Relaxed structures from a DFT study of these cases:
- (cyclopentadienyl)tris(dimethylamido)hafnium adsorbed on a full inhibitor layer of methanethiol (bound by MeSH → CH3S* + ½ H2; 6.1 per nm²) on bare Cu(111)
- the reaction HfCp(NMe2)3 → C11H22HfN3* + H* (by C-H scission; HfCp(NMe2)3 = (cyclopentadienyl)tris(dimethylamido)hafnium) at a full inhibitor layer of methanethiol (bound by MeSH → CH3S* + ½ H2; 6.1 per nm²) on bare Cu(111)
- (cyclopentadienyl)tris(dimethylamido)hafnium adsorbed on a full inhibitor layer of methanethiol (bound by MeSH → CH3S* + ½ H2; 6.1 per nm²), less one molecule per cell, on bare Cu(111)
- the reaction HfCp(NMe2)3 → C11H22HfN3* + H* (by C-H scission; HfCp(NMe2)3 = (cyclopentadienyl)tris(dimethylamido)hafnium) at a full inhibitor layer of methanethiol (bound by MeSH → CH3S* + ½ H2; 6.1 per nm²), less one molecule per cell, on bare Cu(111)
- the reaction [CH3S]* + HfCp(NMe2)3 → NMe2* + [CH3S]Hf(C5H5)(NMe2)2 (HfCp(NMe2)3 = (cyclopentadienyl)tris(dimethylamido)hafnium) at a full inhibitor layer of methanethiol (bound by MeSH → CH3S* + ½ H2; 6.1 per nm²), less one molecule per cell, on bare Cu(111)
- the reaction HfCp(NMe2)3 → Hf(C5H5)(NMe2)2* + NMe2* (HfCp(NMe2)3 = (cyclopentadienyl)tris(dimethylamido)hafnium) at a full inhibitor layer of methanethiol (bound by MeSH → CH3S* + ½ H2; 6.1 per nm²), less one molecule per cell, on bare Cu(111)

They can include metastable forms and reference structures, such as a clean host or a free molecule. Learned potentials proposed many of the starting structures, and made any amorphous part.

A slab (C19Cu108H47HfN3S8), relaxed in r2SCAN+rVV10 with the first 54 atoms held:
186
Lattice="13.0813 0 0 -6.5407 11.3288 0 0 0 30" pbc="T T F"
Cu 2.907 0 6
Cu 7.267 0 6
Cu 11.628 0 6
Cu 0.727 1.259 6
Cu 5.087 1.259 6
Cu 9.448 1.259 6
Cu -1.454 2.518 6
Cu 2.907 2.518 6
Cu 7.267 2.518 6
Cu 0.727 3.776 6
Cu 5.087 3.776 6
Cu 9.448 3.776 6
Cu -1.454 5.035 6
Cu 2.907 5.035 6
Cu 7.267 5.035 6
Cu -3.634 6.294 6
Cu 0.727 6.294 6
Cu 5.087 6.294 6
Cu -1.454 7.553 6
Cu 2.907 7.553 6
Cu 7.267 7.553 6
Cu -3.634 8.811 6
Cu 0.727 8.811 6
Cu 5.087 8.811 6
Cu -5.814 10.07 6
Cu -1.453 10.07 6
Cu 2.907 10.07 6
Cu 1.454 0 8.056
Cu 5.814 0 8.056
Cu 10.174 0 8.056
Cu -0.727 1.259 8.056
Cu 3.634 1.259 8.056
Cu 7.994 1.259 8.056
Cu 1.454 2.518 8.056
Cu 5.814 2.518 8.056
Cu 10.174 2.518 8.056
Cu -0.727 3.776 8.056
Cu 3.634 3.776 8.056
Cu 7.994 3.776 8.056
Cu -2.907 5.035 8.056
Cu 1.454 5.035 8.056
Cu 5.814 5.035 8.056
Cu -0.727 6.294 8.056
Cu 3.634 6.294 8.056
Cu 7.994 6.294 8.056
Cu -2.907 7.553 8.056
Cu 1.454 7.553 8.056
Cu 5.814 7.553 8.056
Cu -5.087 8.811 8.056
Cu -0.727 8.811 8.056
Cu 3.634 8.811 8.056
Cu -2.907 10.07 8.056
Cu 1.454 10.07 8.056
Cu 5.814 10.07 8.056
Cu 2.163 1.241 10.125
Cu 6.545 1.245 10.094
Cu 10.899 1.256 10.124
Cu -0.011 2.502 10.076
Cu 4.357 2.512 10.091
Cu 8.719 2.509 10.081
Cu 2.191 3.77 10.095
Cu -0.006 5.033 10.101
Cu 4.354 5.014 10.085
Cu 8.711 4.993 10.11
Cu -2.184 6.271 10.081
Cu 2.164 6.283 10.13
Cu 6.542 6.273 10.088
Cu -0.002 7.537 10.08
Cu 4.362 7.549 10.083
Cu 8.701 7.543 10.093
Cu -2.195 8.811 10.131
Cu 2.176 8.825 10.081
Cu -4.366 10.048 10.088
Cu -0.017 10.066 10.082
Cu 4.354 10.063 10.117
Cu -2.207 11.299 10.109
Cu 6.541 11.294 10.09
Cu -2.169 3.769 10.163
Cu 6.54 3.767 10.151
Cu 6.527 8.788 10.16
Cu 2.172 11.314 10.159
Cu 0.742 3.767 12.048
Cu 0.7 1.238 12.13
Cu 5.058 1.234 12.065
Cu 9.451 1.282 12.144
Cu 2.867 2.454 12.136
Cu 7.232 2.458 12.15
Cu -3.614 6.264 12.065
Cu 5.054 6.291 12.061
Cu -1.462 7.546 12.084
Cu 2.904 7.583 12.09
Cu 0.727 8.789 12.062
Cu 5.102 11.304 12.124
Cu 2.878 0.01 12.167
Cu -1.423 2.558 12.205
Cu 5.129 3.76 12.159
Cu 9.497 3.768 12.184
Cu 7.281 5.024 12.191
Cu -1.46 5.059 12.224
Cu 2.883 5.11 12.162
Cu 0.735 6.339 12.213
Cu 7.262 7.517 12.19
Cu -3.641 8.725 12.174
Cu 5.1 8.785 12.212
Cu -5.779 10.036 12.156
Cu -1.475 10.046 12.2
Cu 2.881 10.081 12.22
Cu 0.711 11.311 12.181
S 3.629 3.814 13.822
S -0.606 1.434 14.01
S 8.484 2.774 13.981
S -4.152 10.001 13.989
S -0.262 5.553 14.08
S 6.941 6.287 14.068
S 3.995 9.418 14.081
S -0.218 10.43 14.054
H 2.439 7.566 14.546
H -1.689 7.473 14.631
H 8.632 0.456 14.727
H 5.858 1.406 14.724
H 9.2 5.658 14.706
H 1.708 1.549 14.785
H -4.192 7.385 15.018
C 3.331 7.984 15.021
H 7.074 8.837 15.048
H 6.81 10.59 15.042
C 5.615 0.42 15.125
C 8.989 1.413 15.104
C 0.762 1.955 15.139
C 8.473 6.38 15.078
H 4.11 7.225 15.085
H 4.535 0.286 15.181
H 10.075 1.399 15.192
H 0.799 3.045 15.162
C -0.969 6.854 15.169
C -5.532 9.806 15.195
H -0.157 7.484 15.529
C 3.912 4.279 15.572
H 4.83 4.865 15.619
H 3.056 4.86 15.912
H -1.458 6.347 16.002
H 3.075 8.344 16.019
H 6.065 0.305 16.113
H 0.534 1.558 16.128
H 8.534 1.627 16.073
H 8.208 6.145 16.109
H 4.012 3.365 16.156
H 9.644 4.163 16.221
H -5.092 9.876 16.19
H -1.296 2.656 16.515
H 4.892 11.111 16.544
H 6.314 2.781 16.759
H 2.506 10.508 16.847
H 7.609 3.966 16.852
C 10.221 4.086 17.13
C -1.713 3.283 17.285
C 6.915 3.385 17.456
C 4.908 11.299 17.63
H 12.248 0.68 17.847
C 2.61 10.773 17.911
H 6.221 4.084 17.951
N 10.174 0.457 18.11
H 5.174 10.346 18.116
H 1.634 11.118 18.26
N 7.602 2.55 18.419
C 9.97 4.739 18.363
H 6.016 1.144 18.545
H 2.853 9.85 18.459
C -1.252 3.424 18.615
H 9.15 5.411 18.573
Hf 9.604 2.28 18.834
H -0.4 2.927 19.055
C 6.617 1.807 19.189
C -2.116 4.331 19.282
H 5.911 2.486 19.693
H 7.096 1.194 19.954
H -2.033 4.643 20.312
N 9.508 1.846 20.824
H 10.507 0.01 20.851
H 8.469 3.643 21.165
C 10.085 0.735 21.547
C 8.918 2.815 21.723
H 9.327 0.222 22.16
H 10.882 1.06 22.233
H 8.12 2.364 22.333
H 9.657 3.241 22.421

A slab (C19Cu108H47HfN3S8), relaxed in r2SCAN+rVV10 with the first 54 atoms held:
186
Lattice="13.0813 0 0 -6.5407 11.3288 0 0 0 30" pbc="T T F"
Cu 2.907 0 6
Cu 7.267 0 6
Cu 11.628 0 6
Cu 0.727 1.259 6
Cu 5.087 1.259 6
Cu 9.448 1.259 6
Cu -1.454 2.518 6
Cu 2.907 2.518 6
Cu 7.267 2.518 6
Cu 0.727 3.776 6
Cu 5.087 3.776 6
Cu 9.448 3.776 6
Cu -1.454 5.035 6
Cu 2.907 5.035 6
Cu 7.267 5.035 6
Cu -3.634 6.294 6
Cu 0.727 6.294 6
Cu 5.087 6.294 6
Cu -1.454 7.553 6
Cu 2.907 7.553 6
Cu 7.267 7.553 6
Cu -3.634 8.811 6
Cu 0.727 8.811 6
Cu 5.087 8.811 6
Cu -5.814 10.07 6
Cu -1.453 10.07 6
Cu 2.907 10.07 6
Cu 1.454 0 8.056
Cu 5.814 0 8.056
Cu 10.174 0 8.056
Cu -0.727 1.259 8.056
Cu 3.634 1.259 8.056
Cu 7.994 1.259 8.056
Cu 1.454 2.518 8.056
Cu 5.814 2.518 8.056
Cu 10.174 2.518 8.056
Cu -0.727 3.776 8.056
Cu 3.634 3.776 8.056
Cu 7.994 3.776 8.056
Cu -2.907 5.035 8.056
Cu 1.454 5.035 8.056
Cu 5.814 5.035 8.056
Cu -0.727 6.294 8.056
Cu 3.634 6.294 8.056
Cu 7.994 6.294 8.056
Cu -2.907 7.553 8.056
Cu 1.454 7.553 8.056
Cu 5.814 7.553 8.056
Cu -5.087 8.811 8.056
Cu -0.727 8.811 8.056
Cu 3.634 8.811 8.056
Cu -2.907 10.07 8.056
Cu 1.454 10.07 8.056
Cu 5.814 10.07 8.056
Cu 6.545 1.242 10.091
Cu 2.17 1.259 10.146
Cu 10.895 1.257 10.121
Cu -0.017 2.501 10.078
Cu 4.356 2.505 10.088
Cu 8.712 2.511 10.077
Cu 2.178 3.756 10.085
Cu -0.012 5.033 10.098
Cu 4.367 5.013 10.074
Cu 8.704 4.995 10.107
Cu -2.187 6.273 10.078
Cu 2.157 6.286 10.103
Cu 6.547 6.28 10.084
Cu 0 7.536 10.084
Cu 4.367 7.556 10.077
Cu 8.701 7.55 10.091
Cu -2.195 8.809 10.126
Cu 2.182 8.821 10.087
Cu -4.363 10.059 10.086
Cu -0.011 10.06 10.08
Cu 4.36 10.066 10.111
Cu -2.205 11.3 10.112
Cu 6.548 11.306 10.09
Cu -2.171 3.771 10.154
Cu 6.529 3.767 10.156
Cu 6.529 8.795 10.16
Cu 2.176 11.315 10.151
Cu 5.065 1.226 12.063
Cu 0.708 1.256 12.144
Cu 9.445 1.287 12.142
Cu 7.213 2.46 12.144
Cu 0.741 3.772 12.055
Cu 2.903 5.045 12.081
Cu 5.046 6.278 12.057
Cu 9.455 6.267 12.061
Cu -1.457 7.536 12.08
Cu 2.914 7.539 12.085
Cu 0.747 8.765 12.075
Cu -5.775 10.048 12.148
Cu 5.107 11.309 12.11
Cu 2.882 0.032 12.169
Cu 2.874 2.532 12.202
Cu -1.433 2.565 12.201
Cu 5.077 3.782 12.183
Cu 9.487 3.781 12.164
Cu 7.262 5.019 12.193
Cu -1.468 5.061 12.214
Cu 0.762 6.31 12.22
Cu 7.258 7.522 12.183
Cu -3.64 8.73 12.17
Cu 5.099 8.777 12.214
Cu -1.472 10.042 12.183
Cu 2.899 10.072 12.203
Cu 0.715 11.308 12.17
S 8.519 2.707 13.942
S -0.613 1.457 14.003
S 4.116 2.971 14.046
S -4.128 10.017 13.978
S -0.098 10.22 13.983
S -0.297 5.578 14.075
S 6.924 6.296 14.056
S 4.025 9.49 14.077
H 3.306 7.198 14.566
H -1.767 7.46 14.646
H 8.693 0.405 14.733
H 9.164 5.622 14.724
H 1.665 1.752 14.842
H 2.616 4.778 14.751
H 6.065 1.052 15.029
H -4.181 7.367 14.983
C 3.166 8.175 15.031
H 7.084 8.868 15.028
H 6.851 10.628 15.05
C 8.987 1.379 15.12
C 3.535 4.332 15.136
C 8.456 6.376 15.069
H 2.104 8.415 15.084
C 0.675 2.048 15.187
H 4.327 5.079 15.199
C -1.039 6.845 15.178
C -5.505 9.826 15.187
C 5.804 0.027 15.282
H 10.065 1.406 15.273
H 0.603 3.134 15.26
H -1.819 11.248 15.338
H -0.242 7.484 15.556
H 8.457 1.593 16.049
H -1.524 6.314 15.998
H 3.603 8.167 16.032
H 3.35 3.903 16.121
H 8.179 6.18 16.105
H 0.464 1.584 16.151
H 9.618 4.109 16.222
H -5.058 9.873 16.181
H -0.267 11.064 16.221
H 6.133 2.857 16.472
H 7.497 3.952 16.652
H 4.74 11.058 16.683
H -1.363 2.605 16.778
H 2.338 10.433 16.872
C 6.734 3.412 17.21
C 10.085 4.035 17.193
C 11.206 3.233 17.488
H 6.06 4.15 17.676
C 4.691 11.262 17.766
C 2.385 10.722 17.934
H 12.013 0.652 18.017
N 9.929 0.418 18.167
H 5.68 1.172 18.159
N 7.313 2.525 18.201
H 1.39 11.066 18.23
H 4.933 10.319 18.281
C 9.684 4.685 18.387
H 8.842 5.354 18.496
H 2.606 9.811 18.512
Hf 9.262 2.238 18.819
C 6.243 1.8 18.869
C -1.579 3.376 18.863
H 5.519 2.492 19.325
H -0.785 2.88 19.404
C 10.562 4.28 19.42
H 6.635 1.157 19.659
H -2.563 4.593 20.453
N 8.942 1.784 20.781
H 3.394 11.277 20.896
H 7.875 3.58 21.026
C 9.431 0.662 21.55
C 8.253 2.742 21.62
H 8.607 0.14 22.061
H 7.388 2.284 22.124
H 10.142 0.975 22.33
H 8.908 3.152 22.405

A slab (C8Cu108H24S8), relaxed in r2SCAN+rVV10 with the first 54 atoms held:
148
Lattice="13.0813 0 0 -6.5407 11.3288 0 0 0 25" pbc="T T F"
Cu 2.907 0 6
Cu 7.267 0 6
Cu 11.628 0 6
Cu 0.727 1.259 6
Cu 5.087 1.259 6
Cu 9.448 1.259 6
Cu -1.454 2.518 6
Cu 2.907 2.518 6
Cu 7.267 2.518 6
Cu 0.727 3.776 6
Cu 5.087 3.776 6
Cu 9.448 3.776 6
Cu -1.454 5.035 6
Cu 2.907 5.035 6
Cu 7.267 5.035 6
Cu -3.634 6.294 6
Cu 0.727 6.294 6
Cu 5.087 6.294 6
Cu -1.454 7.553 6
Cu 2.907 7.553 6
Cu 7.267 7.553 6
Cu -3.634 8.811 6
Cu 0.727 8.811 6
Cu 5.087 8.811 6
Cu -5.814 10.07 6
Cu -1.453 10.07 6
Cu 2.907 10.07 6
Cu 1.454 0 8.056
Cu 5.814 0 8.056
Cu 10.174 0 8.056
Cu -0.727 1.259 8.056
Cu 3.634 1.259 8.056
Cu 7.994 1.259 8.056
Cu 1.454 2.518 8.056
Cu 5.814 2.518 8.056
Cu 10.174 2.518 8.056
Cu -0.727 3.776 8.056
Cu 3.634 3.776 8.056
Cu 7.994 3.776 8.056
Cu -2.907 5.035 8.056
Cu 1.454 5.035 8.056
Cu 5.814 5.035 8.056
Cu -0.727 6.294 8.056
Cu 3.634 6.294 8.056
Cu 7.994 6.294 8.056
Cu -2.907 7.553 8.056
Cu 1.454 7.553 8.056
Cu 5.814 7.553 8.056
Cu -5.087 8.811 8.056
Cu -0.727 8.811 8.056
Cu 3.634 8.811 8.056
Cu -2.907 10.07 8.056
Cu 1.454 10.07 8.056
Cu 5.814 10.07 8.056
Cu 6.543 1.242 10.091
Cu 10.887 1.256 10.118
Cu -0.019 2.493 10.084
Cu 4.353 2.508 10.096
Cu 8.709 2.511 10.084
Cu 2.175 3.753 10.087
Cu -0.015 5.034 10.103
Cu 4.366 5.011 10.076
Cu 8.703 4.994 10.108
Cu -2.191 6.276 10.077
Cu 2.158 6.284 10.101
Cu 6.546 6.279 10.089
Cu -0.002 7.539 10.079
Cu 8.701 7.549 10.092
Cu 4.371 7.554 10.079
Cu -2.19 8.805 10.138
Cu 2.182 8.82 10.087
Cu -4.36 10.058 10.089
Cu -0.01 10.064 10.084
Cu 4.359 10.058 10.1
Cu -2.205 11.298 10.112
Cu 6.551 11.308 10.1
Cu 2.173 1.26 10.152
Cu -2.174 3.77 10.153
Cu 6.526 3.764 10.164
Cu 6.532 8.793 10.164
Cu 2.176 11.317 10.151
Cu 5.062 1.23 12.063
Cu 0.728 3.774 12.054
Cu 2.897 5.044 12.081
Cu 5.046 6.279 12.062
Cu 9.449 6.266 12.064
Cu -1.446 7.525 12.095
Cu 2.916 7.54 12.08
Cu 0.749 8.777 12.07
Cu 5.094 11.31 12.083
Cu 2.893 0.031 12.174
Cu 0.728 1.255 12.166
Cu 9.437 1.284 12.157
Cu 2.87 2.534 12.216
Cu 7.205 2.463 12.157
Cu -1.447 2.553 12.201
Cu 5.074 3.781 12.201
Cu 9.477 3.786 12.167
Cu 7.258 5.014 12.192
Cu -1.482 5.051 12.208
Cu 0.771 6.321 12.205
Cu 7.266 7.522 12.198
Cu -3.631 8.723 12.169
Cu 5.102 8.777 12.214
Cu -5.772 10.047 12.156
Cu -1.463 10.04 12.19
Cu 2.898 10.076 12.197
Cu 0.717 11.317 12.178
S 8.582 2.629 13.947
S -0.531 1.543 14.001
S -4.127 10.006 13.971
S -0.119 10.309 14.015
S 4.024 3.102 14.078
S -0.401 5.769 14.054
S 6.931 6.275 14.059
S 4.061 9.569 14.06
H 2.901 7.44 14.478
H 2.532 4.976 14.623
H -1.874 7.665 14.599
H 9.159 5.538 14.725
H 8.617 0.454 15.024
H 6.123 1.163 15.048
H 0.549 3.463 15.034
H 7.062 8.903 15.025
H 4.636 0.182 15.133
C 3.421 4.526 15.07
H 4.223 5.261 15.136
C 8.432 6.247 15.121
C -1.147 7.052 15.135
C 3.152 8.328 15.064
H 6.903 10.675 15.093
C 5.721 0.168 15.232
H 10.185 1.289 15.175
C 9.103 1.408 15.221
H 8.86 7.248 15.157
C -5.488 9.839 15.199
H 1.469 1.951 15.297
C 0.478 2.404 15.274
H 2.234 8.795 15.421
H -0.349 7.692 15.509
H 3.791 8.044 15.9
H -1.638 6.532 15.957
H 3.174 4.15 16.063
H 8.12 5.934 16.118
H 8.795 1.811 16.185
H -0.028 2.274 16.23
H -5.022 9.844 16.185
H -0.534 11.149 16.224

A slab (C8Cu108H24S8), relaxed in r2SCAN+rVV10 with the first 54 atoms held:
148
Lattice="13.0813 0 0 -6.5407 11.3288 0 0 0 25" pbc="T T F"
Cu 2.907 0 6
Cu 7.267 0 6
Cu 11.628 0 6
Cu 0.727 1.259 6
Cu 5.087 1.259 6
Cu 9.448 1.259 6
Cu -1.454 2.518 6
Cu 2.907 2.518 6
Cu 7.267 2.518 6
Cu 0.727 3.776 6
Cu 5.087 3.776 6
Cu 9.448 3.776 6
Cu -1.454 5.035 6
Cu 2.907 5.035 6
Cu 7.267 5.035 6
Cu -3.634 6.294 6
Cu 0.727 6.294 6
Cu 5.087 6.294 6
Cu -1.454 7.553 6
Cu 2.907 7.553 6
Cu 7.267 7.553 6
Cu -3.634 8.811 6
Cu 0.727 8.811 6
Cu 5.087 8.811 6
Cu -5.814 10.07 6
Cu -1.453 10.07 6
Cu 2.907 10.07 6
Cu 1.454 0 8.056
Cu 5.814 0 8.056
Cu 10.174 0 8.056
Cu -0.727 1.259 8.056
Cu 3.634 1.259 8.056
Cu 7.994 1.259 8.056
Cu 1.454 2.518 8.056
Cu 5.814 2.518 8.056
Cu 10.174 2.518 8.056
Cu -0.727 3.776 8.056
Cu 3.634 3.776 8.056
Cu 7.994 3.776 8.056
Cu -2.907 5.035 8.056
Cu 1.454 5.035 8.056
Cu 5.814 5.035 8.056
Cu -0.727 6.294 8.056
Cu 3.634 6.294 8.056
Cu 7.994 6.294 8.056
Cu -2.907 7.553 8.056
Cu 1.454 7.553 8.056
Cu 5.814 7.553 8.056
Cu -5.087 8.811 8.056
Cu -0.727 8.811 8.056
Cu 3.634 8.811 8.056
Cu -2.907 10.07 8.056
Cu 1.454 10.07 8.056
Cu 5.814 10.07 8.056
Cu 2.168 1.233 10.125
Cu 6.534 1.252 10.127
Cu 10.893 1.253 10.08
Cu 0.004 2.508 10.089
Cu 4.347 2.513 10.085
Cu 8.696 2.501 10.093
Cu 2.159 3.764 10.094
Cu 6.524 3.78 10.132
Cu 10.882 3.784 10.136
Cu -0.024 5.014 10.123
Cu 4.367 5.025 10.117
Cu 8.7 5.011 10.128
Cu -2.167 6.282 10.081
Cu 2.172 6.287 10.068
Cu 6.527 6.277 10.091
Cu -4.358 7.547 10.091
Cu 4.37 7.54 10.116
Cu -0.009 7.561 10.11
Cu -2.171 8.79 10.112
Cu 2.164 8.818 10.117
Cu 6.525 8.817 10.12
Cu 4.344 10.047 10.074
Cu -4.366 10.052 10.087
Cu 0.007 10.07 10.086
Cu -6.535 11.327 10.111
Cu -2.187 11.325 10.113
Cu 2.177 11.321 10.146
Cu 5.067 1.21 12.146
Cu 9.518 1.236 12.137
Cu -1.446 2.506 12.091
Cu 2.84 2.516 12.091
Cu 2.873 5.048 12.086
Cu 0.75 6.286 12.087
Cu 9.448 6.281 12.081
Cu 2.876 7.513 12.09
Cu 7.289 7.549 12.079
Cu -3.586 8.765 12.133
Cu -1.421 10.045 12.097
Cu 5.074 11.314 12.069
Cu 7.255 0.015 12.184
Cu 0.669 1.231 12.219
Cu 7.209 2.55 12.159
Cu 9.428 3.746 12.194
Cu 0.69 3.823 12.191
Cu 5.038 3.78 12.175
Cu -1.508 5.008 12.224
Cu 7.295 5.08 12.22
Cu 5.052 6.314 12.195
Cu -1.454 7.538 12.182
Cu 0.712 8.764 12.195
Cu 5.12 8.801 12.171
Cu 2.921 10.068 12.178
Cu 7.223 10.078 12.16
Cu -3.635 11.293 12.163
S 4.429 2.421 13.91
S 8.606 2.373 13.923
S -4.457 10.049 13.929
S 0.713 2.576 14.05
S 4 9.334 14.031
S 0.534 10.063 14.044
S 6.124 5.689 14.077
S -1.426 6.329 14.086
H 11.424 2.303 14.633
H 9.264 6.092 14.57
H 5.54 11.152 14.599
H 7.35 7.75 14.665
H -1.648 10.922 14.733
H -1.533 9.149 14.924
C -2.974 6.599 15.041
C -1.008 10.096 15.038
C -0.776 2.734 15.109
H -3.189 7.666 15.09
C 4.668 10.692 15.069
H 10.423 0.105 15.211
H 2.616 0.739 15.19
C 6.651 7.077 15.158
H 6.298 1.712 15.279
H -0.934 3.796 15.298
H 8.091 4.256 15.329
C 5.438 2.362 15.441
C 8.823 3.451 15.391
H 9.833 3.851 15.407
H 5.755 7.629 15.436
C -4.341 11.093 15.44
H 5.759 3.378 15.666
H -5.345 11.211 15.844
H -0.571 2.209 16.043
H -2.822 6.202 16.046
H 7.119 6.643 16.043
H 4.954 10.261 16.03
H -0.701 10.226 16.077
H 4.799 1.976 16.235
H -3.708 10.564 16.152
H 8.643 2.839 16.275

A slab (C19Cu108H47HfN3S8), relaxed in r2SCAN+rVV10 with the first 54 atoms held:
186
Lattice="13.0813 0 0 -6.5407 11.3288 0 0 0 30" pbc="T T F"
Cu 2.907 0 6
Cu 7.267 0 6
Cu 11.628 0 6
Cu 0.727 1.259 6
Cu 5.087 1.259 6
Cu 9.448 1.259 6
Cu -1.454 2.518 6
Cu 2.907 2.518 6
Cu 7.267 2.518 6
Cu 0.727 3.776 6
Cu 5.087 3.776 6
Cu 9.448 3.776 6
Cu -1.454 5.035 6
Cu 2.907 5.035 6
Cu 7.267 5.035 6
Cu -3.634 6.294 6
Cu 0.727 6.294 6
Cu 5.087 6.294 6
Cu -1.454 7.553 6
Cu 2.907 7.553 6
Cu 7.267 7.553 6
Cu -3.634 8.811 6
Cu 0.727 8.811 6
Cu 5.087 8.811 6
Cu -5.814 10.07 6
Cu -1.453 10.07 6
Cu 2.907 10.07 6
Cu 1.454 0 8.056
Cu 5.814 0 8.056
Cu 10.174 0 8.056
Cu -0.727 1.259 8.056
Cu 3.634 1.259 8.056
Cu 7.994 1.259 8.056
Cu 1.454 2.518 8.056
Cu 5.814 2.518 8.056
Cu 10.174 2.518 8.056
Cu -0.727 3.776 8.056
Cu 3.634 3.776 8.056
Cu 7.994 3.776 8.056
Cu -2.907 5.035 8.056
Cu 1.454 5.035 8.056
Cu 5.814 5.035 8.056
Cu -0.727 6.294 8.056
Cu 3.634 6.294 8.056
Cu 7.994 6.294 8.056
Cu -2.907 7.553 8.056
Cu 1.454 7.553 8.056
Cu 5.814 7.553 8.056
Cu -5.087 8.811 8.056
Cu -0.727 8.811 8.056
Cu 3.634 8.811 8.056
Cu -2.907 10.07 8.056
Cu 1.454 10.07 8.056
Cu 5.814 10.07 8.056
Cu 2.172 6.286 10.036
Cu 0.01 0 10.116
Cu 4.35 0.003 10.116
Cu 2.167 1.233 10.117
Cu 10.89 1.249 10.07
Cu 6.535 1.251 10.136
Cu 0.005 2.505 10.087
Cu 4.353 2.516 10.08
Cu 8.699 2.497 10.092
Cu 2.16 3.78 10.097
Cu 6.523 3.778 10.141
Cu 10.883 3.788 10.121
Cu -0.016 5.019 10.137
Cu 4.36 5.022 10.145
Cu 8.696 5.009 10.122
Cu -2.168 6.283 10.077
Cu 6.527 6.275 10.091
Cu 4.365 7.529 10.134
Cu 8.721 7.547 10.076
Cu 0 7.556 10.126
Cu -2.168 8.787 10.107
Cu 2.168 8.806 10.129
Cu 6.522 8.821 10.117
Cu 4.344 10.045 10.075
Cu -4.364 10.057 10.092
Cu 0.006 10.069 10.083
Cu 2.175 11.309 10.149
Cu 9.511 1.214 12.127
Cu 2.857 2.523 12.061
Cu 11.619 2.504 12.064
Cu 2.872 5.043 12.132
Cu 0.745 6.288 12.117
Cu 9.444 6.285 12.063
Cu 2.873 7.502 12.111
Cu 7.293 7.557 12.063
Cu -3.588 8.758 12.105
Cu -1.441 10.052 12.084
Cu 5.082 11.32 12.06
Cu 7.247 0.018 12.19
Cu 0.68 1.248 12.231
Cu 5.059 1.23 12.154
Cu 7.225 2.548 12.163
Cu 0.68 3.795 12.188
Cu 5.039 3.763 12.208
Cu 9.443 3.764 12.172
Cu -1.499 5.019 12.217
Cu 7.293 5.076 12.232
Cu 5.093 6.296 12.214
Cu -1.448 7.535 12.191
Cu 0.7 8.797 12.198
Cu 5.111 8.791 12.176
Cu 2.93 10.053 12.193
Cu 7.218 10.073 12.168
Cu -3.635 11.322 12.179
H 2.14 6.266 13.104
S 8.696 2.456 13.905
S -4.439 10.073 13.912
S 4.523 2.384 14.011
S 0.773 2.597 14.09
S 6.146 5.68 14.143
S -1.523 6.321 14.124
S 4.019 9.325 14.069
S 0.561 10.083 14.078
H 11.462 2.29 14.548
H 9.149 6.125 14.497
H 7.307 7.804 14.638
H 5.582 11.127 14.611
H 3.456 6.474 14.738
H -1.707 10.802 14.67
H -3.336 7.754 14.874
C -3.119 6.689 14.958
H -1.452 9.061 14.967
C -1.006 10.052 15.037
H 6.511 1.436 15.056
C -0.763 2.702 15.083
C 4.692 10.701 15.082
H 10.462 0.137 15.185
H 3.415 4.683 15.242
C 6.663 7.11 15.178
H -0.944 3.754 15.306
C 3.015 5.688 15.345
H 1.554 0.592 15.358
C 5.72 2.111 15.378
C 8.905 3.479 15.415
H 9.904 3.911 15.42
H 8.15 4.267 15.397
H 0.607 7.273 15.51
H 5.761 7.641 15.485
C -4.561 10.93 15.526
H 2.221 7.993 15.608
H 6.139 3.077 15.657
H -0.61 2.138 16.006
H 2.904 2.615 16.042
H -3.043 6.411 16.011
H 7.192 6.72 16.05
H -3.561 11.022 15.951
C 1.524 7.318 16.108
H -0.743 10.272 16.074
H 4.957 10.299 16.063
H 5.166 1.682 16.214
N 2.078 5.956 16.196
H -5.197 10.333 16.182
H 8.761 2.83 16.28
H -1.787 5.085 16.912
C 2.864 2.776 17.113
H 1.287 7.692 17.105
H -0.506 6.198 17.359
H 4.586 4.142 17.488
H 1.092 1.585 17.703
C -1.148 5.393 17.746
H 11.209 2.838 17.9
C 3.743 3.588 17.878
C 1.906 2.232 17.991
Hf 1.562 4.739 17.981
N -0.368 4.271 18.246
H -1.78 5.834 18.53
H 3.736 6.579 18.548
C -1.224 3.206 18.707
H -0.635 2.371 19.084
H 2.95 8.041 19.143
C 3.32 3.545 19.228
C 2.174 2.714 19.296
N 1.774 6.29 19.267
C 3.058 6.961 19.318
H -1.88 3.555 19.517
H 3.776 4.066 20.056
H 1.605 2.498 20.188
H -0.077 6.259 20.247
H 0.682 7.861 20.157
C 0.876 6.786 20.286
H 3.552 6.831 20.294
H 1.296 6.654 21.295
